Relaxed surfaces of ReZr8 (R-3)

Miller indices refer to the conventional cell with roughly a = 8.6 Å, c = 9.1 Å. A slab's termination, or an adsorbate's site, needn't be the most stable one. Unless it was free, the lattice is the bulk crystal's, which may come from another functional.

A (10-11) slab (3 Re and 24 Zr atoms), relaxed in r2SCAN:
27
Lattice="5.8721 0 0 -0.5279 5.8483 0 0 0 31.3224" pbc="T T F"
Zr -0.123 4.333 7.675
Zr 2.792 3.201 8.165
Zr 5.355 1.373 8.614
Zr 2.374 0.208 9.189
Re 4.301 4.695 9.861
Zr 0.898 3.33 10.453
Zr 3.76 2.189 11.058
Zr 0.436 0.476 11.651
Zr 2.772 5.089 12.177
Zr 5.284 3.702 13.334
Zr 2.278 2.5 13.863
Zr 4.812 0.732 14.421
Zr 1.328 5.436 15.023
Re 3.761 4.115 15.661
Zr 0.321 2.795 16.299
Zr 3.237 1.651 16.901
Zr 5.244 5.731 17.459
Zr 2.238 4.529 17.989
Zr 4.75 3.142 19.145
Zr 1.741 1.907 19.671
Zr 4.289 0.193 20.264
Zr 0.751 4.901 20.87
Re 3.22 3.536 21.461
Zr 5.675 2.174 22.133
Zr 2.694 1.009 22.708
Zr 4.729 5.03 23.158
Zr 1.772 3.898 23.648

A (0001) slab (4 Re and 32 Zr atoms), relaxed in r2SCAN:
36
Lattice="8.6697 0 0 4.3348 7.5081 0 0 0 26.0243" pbc="T T F"
Zr 7.442 2.144 7.54
Zr 11.761 5.373 7.54
Zr 6.805 7.499 7.54
Re 0 0 8.621
Zr 8.67 5.005 8.689
Zr 4.335 2.503 8.797
Zr 5.966 0.02 9.209
Zr 1.37 2.332 9.209
Zr 5.669 5.156 9.209
Zr 7.234 2.678 10.485
Zr 11.404 4.926 10.485
Zr 7.371 7.413 10.485
Zr 0 0 11.419
Re 8.67 5.005 11.375
Zr 4.335 2.503 11.889
Zr 9.963 2.646 12.369
Zr 5.979 5.065 12.369
Zr 10.067 7.305 12.369
Zr 2.938 0.203 13.656
Zr 7.025 2.443 13.656
Zr 3.042 4.863 13.656
Zr 8.67 5.005 14.135
Zr 0 0 14.605
Re 4.335 2.503 14.65
Zr 5.633 0.095 15.54
Zr 1.601 2.582 15.54
Zr 5.771 4.831 15.54
Zr 7.335 2.352 16.815
Zr 11.635 5.177 16.815
Zr 7.039 7.488 16.815
Zr 8.67 5.005 17.227
Zr 4.335 2.503 17.335
Re 0 0 17.403
Zr 6.199 0.009 18.485
Zr 1.243 2.135 18.485
Zr 5.562 5.364 18.485

A (10-10) slab (5 Re and 40 Zr atoms), relaxed in r2SCAN:
45
Lattice="8.6697 0 0 0 9.2113 0 0 0 25.4527" pbc="T T F"
Zr 6.943 4.025 7.613
Zr 4.526 0.563 7.735
Zr 1.691 8.48 7.739
Zr 1.894 2.28 7.76
Zr 1.324 5.284 7.95
Zr 4.403 5.974 7.884
Zr 7.559 1.039 7.953
Zr 7.407 7.131 8.006
Re 4.411 3.243 8.056
Zr 5.801 2.195 10.132
Zr 0.07 3.225 10.092
Zr 3.068 4.088 10.193
Zr 6.087 5.25 10.248
Re 0.05 6.135 10.198
Zr 2.658 7.073 10.162
Zr 5.638 8.293 10.227
Zr 0.074 9.001 10.264
Zr 2.971 0.968 10.369
Zr 1.381 5.275 12.575
Zr 7.4 7.054 12.555
Re 4.335 0 12.726
Zr 6.94 0.837 12.675
Zr 4.373 6.4 12.654
Zr 4.297 2.811 12.799
Zr 1.73 8.375 12.778
Zr 1.27 2.157 12.898
Zr 7.289 3.937 12.878
Zr 5.698 8.243 15.083
Zr 8.595 0.21 15.189
Zr 3.032 0.919 15.225
Zr 2.583 3.961 15.204
Zr 6.012 2.138 15.291
Re 8.62 3.076 15.254
Zr 5.602 5.123 15.26
Zr 2.869 7.016 15.321
Zr 8.6 5.986 15.36
Zr 1.262 2.08 17.447
Re 4.259 5.968 17.397
Zr 7.346 3.927 17.503
Zr 1.111 8.172 17.499
Zr 4.267 3.237 17.569
Zr 6.979 0.731 17.714
Zr 6.775 6.931 17.692
Zr 4.144 8.649 17.718
Zr 1.726 5.186 17.839

A (2-1-13) slab (5 Re and 40 Zr atoms), relaxed in r2SCAN:
45
Lattice="5.8721 0 0 -0.5279 13.5842 0 0 0 25.464" pbc="T T F"
Zr 4.629 2.764 7.699
Zr 1.662 4.084 7.686
Zr -0.02 7.967 7.703
Zr 2.922 6.848 7.817
Zr 3.789 13.315 7.772
Zr 1.448 0.966 7.926
Re 5.203 5.373 8.048
Zr 3.376 9.925 7.986
Zr 0.362 11.323 7.986
Zr 3.647 4.626 10.073
Zr 0.945 6.073 10.129
Zr 1.395 9.135 10.135
Zr 2.388 12.049 10.113
Re 4.825 10.587 10.212
Zr 3.295 1.548 10.31
Zr 0.432 2.95 10.284
Zr 4.286 7.828 10.292
Zr -0.49 13.332 10.268
Zr 3.28 9.953 12.532
Zr 0.433 11.256 12.555
Re 4.816 2.269 12.732
Zr 2.41 3.647 12.705
Zr 5.381 4.982 12.697
Zr 1.35 0.891 12.759
Zr 3.724 13.14 12.767
Zr 2.8 6.866 12.909
Zr -0.047 8.17 12.932
Zr 3.329 1.588 15.18
Zr 0.466 2.991 15.154
Zr 3.723 4.79 15.196
Zr 4.819 10.294 15.172
Re 4.279 7.536 15.252
Zr 1.838 8.988 15.329
Zr 2.288 12.05 15.335
Zr 0.845 6.073 15.351
Zr -0.414 13.496 15.391
Re 3.902 12.75 17.416
Zr 2.313 3.572 17.538
Zr 2.871 6.799 17.478
Zr -0.144 8.197 17.478
Zr 0.311 11.274 17.647
Zr 5.316 4.808 17.692
Zr 2.098 0.454 17.778
Zr 5.004 1.774 17.765
Zr 3.253 10.155 17.761

A (12-32) slab (10 Re and 80 Zr atoms), relaxed in r2SCAN:
90
Lattice="10.4711 0 0 1.1841 15.8005 0 0 0 27.08" pbc="T T F"
Zr 8.921 4.842 8.015
Zr 9.563 12.791 8.053
Re 1.21 15.693 8.131
Zr 7.41 2.038 8.298
Zr 7.925 9.999 8.25
Zr 6.263 6.489 8.531
Zr 6.849 14.359 8.545
Zr 2.554 0.466 8.699
Zr 4.604 3.665 8.786
Zr 3.238 8.467 8.809
Zr 5.194 11.552 8.791
Zr 2.022 13.465 9.093
Zr 10.321 2.249 9.206
Zr 1.411 5.518 9.229
Zr 10.833 10.178 9.191
Zr 9.065 7.471 9.559
Zr 9.668 15.302 9.687
Re 7.115 4.225 9.896
Re 7.731 12.122 9.921
Zr 5.258 1.036 10.263
Zr 5.855 8.945 10.278
Zr 4.069 6.203 10.586
Zr 4.696 14.069 10.634
Zr 2.516 2.825 10.835
Zr 3.083 10.773 10.791
Zr 9.709 4.737 11.033
Zr 0.788 0.018 11.111
Zr 1.362 7.941 11.13
Zr 10.345 12.577 11.096
Zr 8.655 9.837 11.404
Zr 8.016 1.976 11.456
Zr 6.989 6.419 11.697
Zr 7.563 14.304 11.728
Zr 5.244 3.69 11.96
Zr 5.85 11.578 11.957
Re 3.258 0.521 12.334
Re 3.864 8.445 12.282
Zr 1.905 5.296 12.67
Zr 2.461 13.212 12.771
Zr 0.221 2.565 13.036
Zr 0.808 10.459 13.088
Zr 9.658 7.017 13.203
Zr 10.24 14.921 13.256
Zr 5.72 1.063 13.453
Zr 6.335 8.984 13.461
Zr 8.044 4.232 13.627
Zr 8.613 12.111 13.619
Zr 4.709 6.175 13.824
Zr 5.291 14.078 13.877
Zr 3.072 2.73 14.044
Zr 3.669 10.636 13.992
Zr 2.016 7.884 14.31
Zr 1.388 -0.001 14.41
Re 10.507 4.774 14.746
Re 11.085 12.651 14.798
Zr 8.52 1.605 15.12
Zr 9.098 9.517 15.123
Zr 7.385 6.791 15.352
Zr 7.96 14.676 15.383
Zr 5.749 3.318 15.624
Zr 6.293 11.259 15.676
Zr 4.055 0.558 16.047
Zr 2.505 5.277 15.969
Zr 4.603 8.518 15.984
Zr 3.115 13.154 15.95
Zr 0.777 2.47 16.245
Zr 1.394 10.322 16.289
Zr 10.253 7.026 16.446
Zr 10.879 14.892 16.494
Zr 8.506 4.259 16.817
Zr 9.093 12.15 16.802
Re 6.649 1.07 17.184
Re 7.218 8.973 17.159
Zr 5.28 5.793 17.393
Zr 5.883 13.625 17.521
Zr 3.444 3.046 17.874
Zr 4.115 10.917 17.889
Zr 3.066 15.578 17.851
Zr 2.455 7.63 17.987
Zr 9.16 1.63 18.294
Zr 9.754 9.544 18.289
Zr 1.239 12.629 18.271
Zr 0.739 4.829 18.381
Zr 8.099 6.737 18.535
Zr 8.685 14.607 18.549
Zr 6.354 3.257 18.782
Zr 7.023 11.097 18.83
Re 3.267 5.402 18.949
Zr 5.385 8.304 19.027
Zr 4.843 0.453 19.065

A (22-43) slab (12 Re and 96 Zr atoms), relaxed in r2SCAN:
108
Lattice="14.5976 0 0 -3.4502 15.4646 0 0 0 25.6242" pbc="T T F"
Zr 11.724 4.172 7.696
Zr 9.263 8.849 7.718
Zr 10.018 11.996 7.742
Zr 11.098 1.054 7.808
Zr 7.997 1.868 7.811
Zr 8.737 4.947 7.761
Zr 6.225 9.605 7.815
Zr 6.988 12.668 7.765
Re 11.079 15.349 8.17
Zr 2.092 1.137 9.059
Zr 11.754 9.757 9.149
Zr 13.55 2.072 9.199
Zr 10.737 6.698 9.238
Zr 0.39 8.977 9.236
Re 9.886 2.998 9.311
Zr 7.246 7.113 9.311
Re 8.154 10.737 9.319
Zr -2.244 13.417 9.274
Zr 5.507 14.853 9.348
Zr 5.746 0.225 9.417
Zr 6.255 3.993 9.364
Zr -0.547 5.654 9.409
Zr 4.012 7.978 9.428
Zr 4.525 11.702 9.363
Zr 9.072 14.346 9.436
Zr 3.062 4.792 9.498
Zr 1.345 12.486 9.488
Zr 11.926 4.223 10.801
Zr 7.794 1.848 10.944
Zr 10.24 11.851 10.859
Zr 11.054 1.039 11.033
Zr 8.75 4.999 10.972
Re 5.058 5.975 10.971
Zr 9.381 8.739 10.97
Zr 6.081 9.56 10.951
Zr 6.983 12.684 10.97
Re 3.343 13.689 10.967
Zr 4.131 2.395 11.087
Zr 1.548 7.005 11.147
Zr 2.401 10.136 11.124
Zr 0.204 0.141 11.211
Zr 1.026 3.305 11.189
Zr -0.748 11.046 11.157
Zr -0.125 14.709 11.169
Zr -1.598 7.857 11.267
Zr 7.091 7.147 12.545
Zr 5.397 14.894 12.541
Zr 5.754 0.234 12.616
Zr 6.31 4.024 12.648
Zr 3.157 4.857 12.74
Zr 4.008 7.98 12.665
Zr 4.611 11.723 12.674
Zr 1.449 12.577 12.701
Re 2.176 1.267 12.833
Re 0.398 9.028 12.791
Zr -0.583 5.438 12.884
Zr -2.325 13.182 12.923
Zr 13.164 2.315 12.959
Zr 10.862 6.271 12.976
Zr 11.418 10.061 13.008
Zr 9.111 14.036 12.951
Zr 10.081 3.148 13.079
Zr 8.325 10.865 13.084
Zr 4.173 2.438 14.357
Zr 1.548 6.99 14.436
Zr 2.37 10.155 14.413
Zr 0.174 0.159 14.5
Zr 1.026 3.29 14.477
Zr -1.556 7.9 14.537
Zr -0.75 11.05 14.455
Zr -0.128 14.713 14.467
Zr 6.119 9.256 14.591
Zr 11.091 0.735 14.673
Zr 7.791 1.556 14.655
Re 12.114 4.32 14.653
Zr 8.422 5.297 14.652
Zr 9.378 8.447 14.68
Re 10.379 12.07 14.657
Zr 6.738 13.076 14.655
Zr 5.247 6.072 14.824
Zr 3.482 13.908 14.765
Zr -0.487 5.503 16.127
Zr -2.221 13.274 16.136
Zr 13.16 2.317 16.196
Zr 3.122 4.641 16.215
Zr 11.426 10.07 16.208
Zr 4.65 11.413 16.188
Zr 9.927 3.182 16.314
Zr 10.917 6.302 16.261
Re 7.286 7.297 16.313
Zr 8.215 10.907 16.276
Zr 9.197 14.057 16.262
Re 5.568 15.022 16.305
Zr 2.185 1.318 16.388
Zr 6.435 3.597 16.386
Zr 3.622 8.223 16.425
Zr 1.368 12.343 16.35
Zr 5.418 0.538 16.476
Zr 0.483 9.158 16.565
Re 2.643 10.411 17.454
Zr 10.948 0.69 17.809
Zr 9.175 8.427 17.814
Zr 6.074 9.241 17.816
Zr 7.909 1.446 17.906
Zr 8.435 5.348 17.863
Zr 5.448 6.123 17.928
Zr 6.734 13.092 17.86
Zr 3.704 13.764 17.882
